Relaxed structures: amorphous Hf88Sr12 oxynitride with 11% N

A learned potential made each cell by melting and quenching, and DFT then relaxed it at 0 K.

A cell of the glass, with its volume free (Hf33N8O58Sr4), relaxed in r2SCAN+rVV10:
103
Lattice="11.076 0 0 0 11.076 0 0 0 11.076" pbc="T T T"
O 0.712 0.863 0.124
N 1.219 3.484 0.103
N 5.329 9.255 0.05
Hf 8.36 10.918 0.131
O 6.451 3.783 0.254
Hf 2.416 1.803 0.722
Sr 4.035 5.383 0.655
O 9.139 1.544 0.753
O 4.484 2.324 0.852
O 7.674 6.146 0.928
Hf 3.489 8.791 1.023
Hf 5.308 0.091 1.063
Hf 6.922 8.138 1.096
O 3.259 10.93 1.116
O 1.34 8.757 1.162
O 10.003 9.999 1.197
O 9.767 4.063 1.291
O 5.242 7.215 1.781
N 7.428 10.059 1.827
Hf 0.652 4.349 1.887
Hf 6.1 3.059 2.103
O 10.811 6.254 2.146
O 2.031 2.788 2.547
Hf 8.823 5.62 2.509
O 2.212 5.428 2.617
O 8.488 7.721 2.573
N 6.095 1.206 2.709
O 3.066 7.902 2.832
O 4.929 9.663 2.757
Hf 1.125 7.545 2.88
Hf 9.291 9.448 3.016
O 7.624 3.986 3.077
O 4.812 4.058 3.21
Sr 9.205 2.108 3.282
O 10.883 3.845 3.748
Hf 6.44 10.61 3.712
Hf 4.955 7.648 3.781
O 0.128 9.123 3.773
Hf 2.93 3.994 3.995
O 6.647 6.337 4.035
O 8.488 10.984 4.173
O 9.146 5.889 4.561
O 4.126 5.87 4.737
O 3.419 2.135 4.776
N 0.93 6.869 4.895
N 6.431 8.735 4.939
Hf 5.95 4.667 4.969
O 9.084 8.737 5.083
Hf 10.926 5.103 5.263
O 6.592 2.8 5.384
O 3.739 8.331 5.367
O 1.893 4.594 5.644
Hf 7.834 7.167 5.588
O 6.197 0.113 5.788
Hf 2.079 0.996 5.82
O 0.131 1.362 5.808
Hf 10.993 8.367 5.922
Hf 2.684 6.685 6.02
Hf 8.127 10.313 6.212
Hf 4.975 1.874 6.274
O 3.743 10.927 6.314
Hf 5.097 9.336 6.473
O 4.706 4.05 6.556
O 6.852 5.627 6.598
O 10.289 4.278 6.953
N 9.804 7.094 7.014
O 8.68 0.927 7.087
O 1.609 8.139 7.159
O 10.036 9.805 7.158
O 2.918 1.952 7.3
Sr 8.094 3.158 7.305
O 1.41 10.961 7.502
O 5.085 7.532 7.599
N 7.376 9.006 7.63
Hf 10.604 0.678 7.651
O 3.049 6.048 7.91
O 5.482 1.645 8.143
Hf 5.104 5.462 8.093
Hf 10.133 5.621 8.45
Hf 3.17 0.076 8.528
O 4.757 9.931 8.453
Sr 1.997 3.756 8.554
Hf 9.179 8.607 8.73
O 6.543 4.062 8.829
O 10.914 2.193 8.853
Hf 1.873 7.566 9.122
O 0.807 5.846 9.219
Hf 5.972 8.518 9.257
O 8.674 6.661 9.368
O 9.22 4.095 9.625
O 4.151 4.245 9.555
O 11.074 8.326 9.631
O 9.76 10.601 9.632
O 5.974 6.484 9.814
O 2.25 9.725 9.755
O 3.358 1.534 9.894
Hf 5.308 2.607 9.904
Hf 7.554 5.161 10.264
O 7.823 8.868 10.381
O 6.569 0.884 10.727
Hf 10.431 2.682 10.741
O 3.117 7.314 10.695
Hf 0.44 9.947 10.879

A cell of the glass, with its volume free (Hf31N6O58Sr5), relaxed in r2SCAN+rVV10:
100
Lattice="11.0541 0 0 0 11.0541 0 0 0 11.0541" pbc="T T T"
O 2.166 2.188 0.078
Hf 9.031 3.823 0.075
O 5.373 3.786 0.252
O 3.272 10.239 0.539
Sr 1.396 4.465 0.681
Hf 8.06 7.042 0.749
O 5.227 1.294 0.877
O 9.946 6.013 1.013
O 10.819 10.062 0.956
O 6.835 9.665 1.057
O 10.58 3.026 1.174
Hf 3.163 1.024 1.438
Hf 1.621 9.299 1.398
Hf 8.844 10.188 1.398
O 5.965 7.062 1.613
O 8.034 3.133 1.767
Hf 6.036 2.865 1.985
Hf 5.183 9.007 2.067
O 3.293 8.076 2.188
O 9 8.305 2.247
O 1.739 0.044 2.425
O 9.21 0.499 2.821
Hf 9.727 2.437 2.844
O 5.491 4.506 2.941
O 2.287 4.649 2.901
O 7.944 5.915 2.864
Hf 10.257 6.848 2.881
O 0.769 8.186 2.854
O 4.409 10.664 2.908
O 3.974 2.327 2.95
O 10.185 4.614 3.189
O 6.556 1.568 3.629
Hf 6.03 6.374 3.61
O 5.807 8.425 3.869
Hf 2.598 7.343 4.011
Sr 11.002 10.407 4.112
O 0.295 2.233 4.22
Hf 3.868 4.145 4.238
Hf 4.775 0.932 4.268
Hf 0.858 4.307 4.282
O 8.605 2.881 4.53
O 0.868 6.34 4.498
Hf 8.645 4.95 4.568
N 4.147 6.154 4.613
O 9.447 6.798 4.715
O 6.826 5.301 5.33
O 2.796 8.799 5.283
Hf 7.715 1.221 5.43
N 2.291 3.769 5.541
O 3.285 1.126 5.559
O 8.783 10.631 5.631
O 5.119 3.088 5.667
O 10.917 8.669 5.786
O 10.356 4.65 5.866
O 5.835 0.37 5.977
Hf 1.436 1.862 6.002
O 0.979 10.974 6.201
Hf 10.832 6.692 6.388
Sr 5.17 8.826 6.377
Hf 1.662 9.249 6.939
Hf 6.492 3.976 7
O 1.724 6.865 6.998
Hf 9.276 9.219 7.054
N 7.903 2.3 7.174
O 8.963 7.18 7.153
Hf 4.325 1.292 7.342
O 0.077 2.279 7.398
Sr 3.232 4.859 7.539
O 3.594 10.427 7.452
O 2.525 2.243 7.838
Hf 9.99 3.901 7.805
O 8.202 4.811 7.756
O 5.804 5.786 8.004
O 7.321 8.805 7.995
O 5.184 3.057 8.296
O 11.007 5.535 8.341
N 10.977 8.488 8.267
O 9.444 10.664 8.433
Hf 7.571 6.613 8.549
O 2.751 8.396 8.591
Hf 8.533 1.363 8.988
O 6.632 0.496 9.131
Hf 1.287 7.059 9.101
Hf 1.145 1.825 9.332
O 4.073 0.96 9.401
N 1.232 10.925 9.42
Hf 3.329 10.122 9.52
N 10.121 2.81 9.619
O 2.503 5.603 9.84
O 5.071 9.289 9.939
Hf 7.002 9.62 9.912
Hf 10.65 9.72 9.908
Hf 5.601 2.132 10.106
O 6.768 7.477 10.216
O 7.565 2.673 10.256
O 8.198 5.528 10.317
O 8.681 0.092 10.727
Sr 4.818 6.074 10.653
O 8.897 8.616 10.668
O 1.117 8.26 10.766

A cell of the glass, with its volume free (Hf33N8O58Sr4), relaxed in r2SCAN+rVV10:
103
Lattice="10.9638 0 0 0 10.9638 0 0 0 10.9638" pbc="T T T"
O 8.798 8.358 0.076
O 4.007 0.856 0.219
O 6.293 7.888 0.237
Sr 4.204 6.688 0.256
N 6.91 10.39 0.435
O 1.062 1.32 0.575
O 6.414 2.088 0.565
Sr 2.767 3.063 0.649
Hf 10.67 7.875 0.625
Hf 2.276 10.428 0.864
Hf 10.335 2.58 0.954
O 8.186 5.736 1.04
Hf 7.106 3.98 1.074
O 9.406 0.878 1.457
O 0.514 6.2 1.536
N 0.525 9.506 1.477
Hf 5.516 0.461 1.645
Hf 7.522 8.571 1.746
O 3.244 4.962 1.993
O 0.649 3.423 2.252
N 8.874 3.553 2.289
O 3.733 10.423 2.338
O 3.263 7.648 2.411
N 9.334 7.571 2.412
Hf 9.67 5.514 2.566
O 4.149 2.035 2.718
O 5.926 4.202 2.684
Hf 10.534 10.645 2.84
O 5.984 9.566 2.886
Hf 1.985 6.23 2.971
O 6.388 7.091 3.028
O 6.855 1.084 3.1
O 1.427 0.679 3.246
O 8.642 9.875 3.197
Hf 4.745 8.032 3.636
Hf 8.36 2.199 3.746
Hf 3.912 3.786 3.753
Hf 3.334 0.609 4.037
Hf 0.851 2.68 4.09
O 0.064 6.427 4.146
O 10.188 1.422 4.156
O 1.957 4.569 4.181
O 8.472 5.804 4.247
O 4.46 5.968 4.333
Hf 6.433 5.268 4.378
Hf 9.431 7.875 4.391
Hf 7.041 10.412 4.503
O 10.868 9.377 4.633
N 2.675 2.299 5.038
O 7.68 3.563 5.007
O 2.394 7.069 5.039
O 5.238 0.146 5.134
O 10.548 3.97 5.139
O 3.06 9.866 5.124
O 5.146 3.675 5.229
O 7.775 8.679 5.262
O 8.071 0.816 5.446
O 5.145 8.191 5.656
Hf 1.486 8.86 5.824
Hf 0.95 5.486 5.884
Hf 8.934 4.703 6.235
Hf 4.006 6.492 6.43
O 9.091 6.842 6.395
N 6.22 5.833 6.488
Sr 6.416 2.095 6.599
O 2.675 4.762 6.681
Hf 4.536 9.929 6.798
Sr 9.966 0.646 6.855
O 0.737 7.301 6.867
Hf 7.221 7.669 6.971
Hf 2.86 2.734 7.1
O 4.025 0.999 7.25
O 3.186 8.317 7.256
O 0.983 2.061 7.412
O 6.49 9.618 7.369
O 1.037 9.953 7.41
O 8.734 3.084 7.498
N 10.623 5.055 7.54
Hf 10.276 7.036 8.26
O 5.113 3.147 8.36
O 4.087 5.978 8.429
Hf 5.791 5.021 8.484
O 8.557 8.088 8.536
O 7.917 5.304 8.561
O 6.215 7.401 8.815
Hf 2.243 9.033 8.983
N 4.399 10.003 8.962
O 6.637 0.72 9.058
Hf 9.619 4.095 9.068
O 2.799 2.362 9.232
Hf 4.56 1.17 9.267
O 9.813 0.962 9.445
Hf 0.852 1.473 9.396
Hf 6.241 9.417 9.506
O 0.555 8.006 9.61
O 1.856 10.775 9.788
O 9.827 6.018 10.011
O 0.244 3.333 10.166
Hf 7.779 6.714 10.188
O 6.14 5.097 10.53
Hf 7.962 1.014 10.563
O 8.609 3.085 10.668
O 2.854 8.712 10.884

A cell of the glass, with its volume free (Hf30N6O55Sr4), relaxed in r2SCAN+rVV10:
95
Lattice="10.8602 0 0 0 10.8602 0 0 0 10.8602" pbc="T T T"
Hf 2.887 3.372 0.075
Hf 0.954 5.781 0.167
O 9.835 6.613 0.201
Hf 0.844 10.672 0.333
O 10.324 9.225 0.423
O 7.396 1.573 0.673
O 4.528 2.664 1.038
O 1.464 4.104 1.248
O 8.214 4.37 1.249
Hf 3.853 0.704 1.381
Hf 6.487 3.18 1.492
O 1.28 7.144 1.607
O 8.225 8.364 1.571
Hf 7.442 10.329 1.596
O 5.589 5.15 1.662
O 2.318 10.174 1.7
Sr 10.147 2.79 1.855
Hf 7.348 6.366 2.042
Hf 10.345 7.962 1.984
O 5.451 10.479 2.06
O 9.129 0.249 2.175
Sr 3.751 8.09 2.499
O 9.292 6.496 2.998
O 6.349 2.231 3.171
O 6.228 7.618 3.162
O 3.805 1.264 3.327
O 0.023 1.195 3.556
O 10.7 9.09 3.564
O 7.272 5.041 3.758
O 7.342 10.199 3.812
Hf 5.496 0.524 4.124
Hf 9.486 10.597 4.112
O 10.024 3.766 4.188
Sr 1.944 10.717 4.195
O 4.23 9.766 4.466
Hf 9.018 5.393 4.579
Sr 5.442 3.98 4.816
O 2.666 7.796 4.797
Hf 6.9 8.372 4.914
O 8.732 1.313 5.329
O 1.838 2.221 5.267
Hf 10.633 2.212 5.298
O 5.995 1.688 5.804
O 10.418 6.374 5.763
O 7.958 6.803 5.836
O 0.099 0.099 5.869
O 8.669 9.308 5.877
Hf 1.485 6.893 6.044
N 5.476 7.276 5.97
O 6.081 9.918 6.081
Hf 4.151 8.694 6.205
Hf 7.449 0.466 6.623
O 1.874 5.03 6.692
O 0.53 8.496 6.878
Hf 2.264 2.903 6.996
O 4.056 4.044 6.952
Hf 9.436 7.71 7.022
O 0.009 3.14 7.098
O 6.645 4.413 7.085
O 2.95 7.329 7.405
Hf 6.574 6.428 7.474
O 3.873 1.761 7.767
Hf 0.064 10.346 7.771
O 9.148 0.495 7.96
O 1.308 1.212 8.102
Hf 5.567 3.059 8.095
N 4.03 9.55 8.192
O 6.679 1.293 8.376
Hf 3.071 5.344 8.363
O 8.659 6.304 8.432
O 6.967 8.262 8.42
O 4.918 6.268 8.627
O 9.685 8.882 8.648
Hf 3.122 0.444 9.041
Hf 10.795 2.735 9.053
O 1.841 3.709 9.05
O 8.77 3.01 9.18
O 1.446 6.605 9.222
Hf 2.731 8.225 9.284
O 4.3 3.894 9.467
N 1.537 9.837 9.473
Hf 5.615 9.311 9.576
Hf 8.198 1.056 9.75
O 6.589 4.052 9.999
Hf 8.52 4.934 10.108
Hf 8.562 8.155 10.191
O 10.493 4.301 10.321
O 4.669 0.144 10.358
O 10.283 1.16 10.382
N 7.481 9.991 10.389
Hf 5.303 5.597 10.55
O 4.315 8.141 10.614
O 3.138 5.589 10.695
N 7.092 6.627 10.741
N 2.285 1.409 10.833

A cell of the glass, with its volume free (Hf33N8O59Sr5), relaxed in r2SCAN+rVV10:
105
Lattice="11.0048 0 0 0 11.0048 0 0 0 11.0048" pbc="T T T"
N 3.305 5.645 0.061
N 4.871 0.659 0.154
O 1.83 10.752 0.213
O 1.174 2.514 0.291
Hf 3.045 1.436 0.404
Hf 9.179 4.137 0.518
O 5.925 6.255 0.533
Hf 5.566 9.879 0.55
Hf 5.062 4.354 0.666
O 3.802 8.772 0.827
Hf 1.694 4.502 1.052
O 3.47 3.272 1.203
Hf 0.082 0.986 1.357
O 8.286 7.412 1.388
O 9.422 10.556 1.372
O 9.586 2.385 1.548
O 6.976 3.979 1.478
Sr 10.952 7.556 1.481
Hf 3.897 6.936 1.715
O 1.905 6.257 2.215
Hf 8.033 9.277 2.221
O 6.492 10.568 2.207
O 2.155 1.152 2.28
O 9.164 5.208 2.26
Hf 7.126 5.921 2.389
O 5.816 7.805 2.478
O 4.902 5.283 2.665
O 0.791 3.726 2.758
Sr 7.493 1.927 3.057
Sr 3.299 10.164 3.331
O 9.577 8.665 3.398
O 1.176 9.029 3.44
O 0.009 0.892 3.477
O 3.601 7.303 3.794
Hf 10.186 4.426 3.857
Hf 1.634 2.21 3.968
O 3.418 3.101 4.076
N 7.38 6.277 4.347
O 7.323 8.864 4.269
O 10.601 6.247 4.433
Hf 10.626 10.166 4.447
Hf 3.96 5.025 4.492
O 8.537 3.62 4.612
Hf 5.567 7.74 4.58
Hf 1.468 7.436 4.726
O 8.708 0.087 4.771
O 6.016 1.036 4.808
O 2.689 0.813 5.041
O 5.565 3.681 5.084
Hf 8.921 7.532 5.133
O 4.896 9.633 5.083
O 0.349 3.309 5.298
O 2.12 5.518 5.342
Hf 6.909 10.422 5.516
O 10.833 8.383 5.648
Hf 4.483 2.024 5.661
N 5.141 6.086 5.75
Hf 7.087 4.752 5.9
O 2.556 8.467 6.024
O 0.364 10.97 6.119
Sr 9.59 1.868 6.412
O 8.356 8.879 6.586
O 8.719 6.069 6.688
N 2.763 2.889 6.76
Hf 1.299 4.367 6.887
O 5.749 8.316 6.887
O 4.037 0.361 7.072
Hf 1.958 0.815 7.077
Hf 3.947 9.348 7.094
O 7.897 3.295 7.154
O 6.529 10.765 7.507
O 5.323 2.414 7.615
Hf 5.037 6.544 7.746
O 10.473 4 7.866
O 6.189 4.952 7.889
O 3.329 5.387 7.87
O 0.602 6.321 7.948
Sr 10.877 9.097 7.945
O 0.485 1.68 8.017
Hf 7.406 9.112 8.332
O 2.128 10.118 8.257
Hf 9.64 5.774 8.432
Hf 3.757 3.485 8.481
O 3.409 7.734 8.64
O 8.966 10.487 8.661
Hf 5.191 0.777 8.952
Hf 7.203 3.405 8.951
O 1.783 4.038 9.06
O 6.278 7.501 9.091
O 9.041 7.662 9.121
O 3.231 1.675 9.316
O 4.65 9.823 9.254
Hf 2.111 6.257 9.386
O 7.02 1.402 9.604
Hf 0.091 2.775 9.56
O 9.04 2.724 9.919
O 5.317 3.498 9.929
N 8.181 5.16 9.908
Hf 2.693 9.365 10.074
Hf 8.624 0.338 10.347
O 1.293 7.952 10.278
O 10.569 0.825 10.399
Hf 7.554 7.066 10.486
N 7.376 9.485 10.674
N 10.999 4.946 10.895

A cell of the glass, with its volume free (Hf31N6O57Sr4), relaxed in r2SCAN+rVV10:
98
Lattice="10.7532 0 0 0 10.7532 0 0 0 10.7532" pbc="T T T"
Hf 7.55 3.178 0.034
Hf 4.591 1.578 0.288
O 1.305 5.843 0.3
O 10.593 0.681 0.447
O 1.067 3.359 0.667
Hf 5.798 6.338 0.848
Hf 1.468 10.178 0.92
O 3.775 5.823 1.022
Hf 8.822 8.096 1.038
N 9.189 3.596 1.331
O 2.882 8.657 1.424
O 6.187 2.101 1.481
Hf 4.777 9.237 1.472
O 3.666 2.94 1.58
O 6.506 4.648 1.741
Hf 2.251 4.64 1.802
Hf 0.047 2.255 2.006
O 0.004 8.71 2.105
O 8.47 6.557 2.383
N 5.711 7.691 2.429
O 4.309 0.129 2.497
N 8.121 9.376 2.54
N 1.146 0.489 2.682
Hf 5.092 3.409 2.903
Hf 8.239 4.612 2.971
O 1.419 6.22 3.115
Hf 9.882 10.31 3.092
O 9.357 1.467 3.346
O 1.265 3.398 3.293
O 3.639 4.716 3.483
Sr 6.851 0.769 3.583
Sr 3.695 7.069 3.768
Hf 2.786 0.368 3.923
Hf 7.29 7.644 3.897
O 6.92 3.194 3.968
Hf 0.605 7.764 4.024
O 2.148 9.033 4.252
N 4.142 2.309 4.368
O 6.949 5.707 4.382
O 9.219 4.404 4.739
Hf 2.505 3.72 4.931
O 9.286 7.356 4.854
O 10.391 9.792 4.919
O 2.023 1.571 5.424
O 5.357 7.733 5.384
O 7.46 9.201 5.363
O 4.017 10.379 5.481
Sr 10.35 1.984 5.892
Hf 7.146 4.11 5.862
O 6.185 0.736 5.991
O 3.137 5.735 5.979
O 0.731 7.177 5.987
O 0.815 4.343 6.058
Hf 9.952 5.752 6.106
Hf 4.247 1.606 6.302
Hf 5.672 9.55 6.332
Hf 9.233 9.109 6.437
O 8.253 2.677 6.741
O 5.648 5.02 6.894
Sr 2.197 9.415 6.931
O 8.213 5.369 7.027
Hf 4.66 6.691 7.029
O 5.751 2.733 7.153
O 3.166 3.33 7.2
O 8.844 0.172 7.304
Hf 1.88 5.274 7.634
Hf 7.203 1.394 7.844
O 8.946 7.658 7.807
O 4.416 8.651 7.775
O 3.353 0.722 7.897
O 0.014 9.444 7.851
O 6.382 7.181 8.092
O 6.575 10.164 8.104
O 10.637 5.766 8.174
O 0.458 1.298 8.347
O 1.918 7.224 8.495
Hf 4.957 3.946 8.617
O 3.751 5.663 8.715
Hf 2.212 1.997 8.92
O 1.218 3.845 8.932
Hf 7.955 6.14 8.956
Hf 10.687 7.767 8.989
Hf 9.836 0.213 9.252
Hf 5.979 8.743 9.349
O 8.711 4.23 9.468
O 8.364 1.527 9.65
O 6.012 2.267 9.571
O 3.691 3.02 9.859
O 6.325 4.911 9.879
O 9.455 9.179 10.148
Hf 10.571 4.585 10.251
O 1.261 8.697 10.288
O 9.62 6.529 10.357
Hf 2.681 7.18 10.454
O 4.606 7.835 10.52
O 2.667 0.704 10.625
N 7.195 7.548 10.567
O 5.428 10.363 10.692
